Relaxed structures from a DFT study of MoO2I2 adsorbed on Si-terminated Mo3Si(110)

They can include metastable forms and reference structures, such as a clean host or a free molecule. Learned potentials proposed many of the starting structures, and made any amorphous part.

A slab (I2Mo49O2Si24), relaxed in rev-vdW-DF2 with the first 32 atoms held:
77
Lattice="11.9807 0 0 -3.9936 11.2955 0 0 0 22.5" pbc="T T F"
Si 5.99 0 6
Si 9.984 1.412 6
Si 1.997 2.824 6
Si 5.99 4.236 6
Si -1.997 5.648 6
Si 1.997 7.06 6
Si 5.99 8.472 6
Si -1.997 9.884 6
Mo 0.499 0.706 6.865
Mo 3.494 0.706 6.865
Mo -0.499 3.53 6.865
Mo 8.486 3.53 6.865
Mo 4.493 6.354 6.865
Mo 7.488 6.354 6.865
Mo 0.499 9.178 6.865
Mo 3.494 9.178 6.865
Mo 7.987 0.706 7.729
Mo 5.99 2.118 7.729
Mo 3.994 3.53 7.729
Mo 1.997 4.942 7.729
Mo 0 6.354 7.729
Mo -1.997 7.766 7.729
Mo 7.987 9.178 7.729
Mo 5.99 10.589 7.729
Mo 1.498 2.118 8.594
Mo 10.483 2.118 8.594
Mo 6.489 4.942 8.594
Mo 9.485 4.942 8.594
Mo 2.496 7.766 8.594
Mo 5.491 7.766 8.594
Mo -1.498 10.589 8.594
Mo 1.498 10.589 8.594
Si 3.997 1.41 9.437
Si 7.997 2.834 9.443
Si -0.003 4.238 9.438
Si 4.004 5.662 9.427
Si 7.99 7.051 9.429
Si 0.007 8.484 9.443
Si 3.985 9.883 9.429
Si 0.007 0.01 9.484
Mo 6.534 0.804 10.312
Mo 5.439 3.439 10.321
Mo 2.556 3.615 10.301
Mo 1.43 6.274 10.321
Mo -1.419 6.429 10.312
Mo 6.541 9.25 10.308
Mo 9.47 0.622 10.351
Mo -2.571 9.135 10.351
Mo 2.031 0.728 11.131
Mo 0.01 2.157 11.132
Mo 9.986 3.554 11.154
Mo 7.973 4.938 11.159
Mo 5.986 6.349 11.152
Mo 3.99 7.76 11.152
Mo 1.997 9.163 11.159
Mo 0.022 10.599 11.154
Mo 3.58 5.063 12.038
Mo 8.383 7.664 12.031
Mo 4.431 10.459 12.031
Mo 7.532 2.18 12.119
Mo -0.455 7.828 12.119
Mo 4.452 1.982 12.185
Mo 0.383 4.859 12.185
Mo 7.58 10.719 12.247
Si 6.077 0.044 12.687
Si 9.876 1.461 12.734
Si 2.129 3.011 12.659
Si 5.927 4.154 12.694
Si -1.985 5.745 12.688
Si 1.941 6.973 12.694
Si 6.039 8.541 12.709
Si -1.914 9.799 12.733
Mo 0.893 1.263 13.723
O 10.89 0.723 13.883
O -2.948 10.508 13.882
I 3.491 1.347 14.944
I 0.108 3.74 14.943

A slab (I2Mo49O2Si24), relaxed in rev-vdW-DF2 with the first 32 atoms held:
77
Lattice="11.9807 0 0 -3.9936 11.2955 0 0 0 22.5" pbc="T T F"
Si 5.99 0 6
Si 9.984 1.412 6
Si 1.997 2.824 6
Si 5.99 4.236 6
Si -1.997 5.648 6
Si 1.997 7.06 6
Si 5.99 8.472 6
Si -1.997 9.884 6
Mo 0.499 0.706 6.865
Mo 3.494 0.706 6.865
Mo -0.499 3.53 6.865
Mo 8.486 3.53 6.865
Mo 4.493 6.354 6.865
Mo 7.488 6.354 6.865
Mo 0.499 9.178 6.865
Mo 3.494 9.178 6.865
Mo 7.987 0.706 7.729
Mo 5.99 2.118 7.729
Mo 3.994 3.53 7.729
Mo 1.997 4.942 7.729
Mo 0 6.354 7.729
Mo -1.997 7.766 7.729
Mo 7.987 9.178 7.729
Mo 5.99 10.589 7.729
Mo 1.498 2.118 8.594
Mo 10.483 2.118 8.594
Mo 6.489 4.942 8.594
Mo 9.485 4.942 8.594
Mo 2.496 7.766 8.594
Mo 5.491 7.766 8.594
Mo -1.498 10.589 8.594
Mo 1.498 10.589 8.594
Si 3.987 1.401 9.42
Si 7.997 2.828 9.439
Si -0.017 4.219 9.448
Si 3.985 5.661 9.43
Si 7.974 7.039 9.393
Si 7.977 11.291 9.446
Si 0.001 8.459 9.467
Si 3.997 9.86 9.453
Mo 9.445 0.607 10.328
Mo 6.555 0.781 10.324
Mo 5.426 3.424 10.313
Mo 2.557 3.613 10.32
Mo 1.423 6.287 10.315
Mo -2.524 9.123 10.265
Mo -1.471 6.425 10.355
Mo 6.549 9.242 10.365
Mo 5.955 6.297 11.093
Mo 0.015 10.607 11.142
Mo 2.011 0.727 11.151
Mo -0.003 2.107 11.168
Mo 9.975 3.522 11.185
Mo 7.981 4.914 11.151
Mo 3.988 7.745 11.192
Mo 2.002 9.177 11.169
Mo 8.402 7.625 11.964
Mo 4.451 2.054 12.109
Mo 7.52 2.157 12.122
Mo 0.417 4.863 12.075
Mo 3.533 4.998 12.118
Mo 4.453 10.498 12.129
Mo -0.506 7.873 12.24
Mo 7.599 10.754 12.185
Si -2.021 9.849 12.62
Si 6.034 0.044 12.7
Si 9.916 1.337 12.707
Si 2.032 2.895 12.689
Si 5.941 4.171 12.683
Si 1.92 6.97 12.677
Si 6.001 8.496 12.748
Si 9.983 5.631 12.869
O 7.22 7.754 13.741
Mo -2.752 7.894 14.271
O 9.548 6.002 14.489
I -0.135 8.327 15.109
I 8.178 10.472 15.08
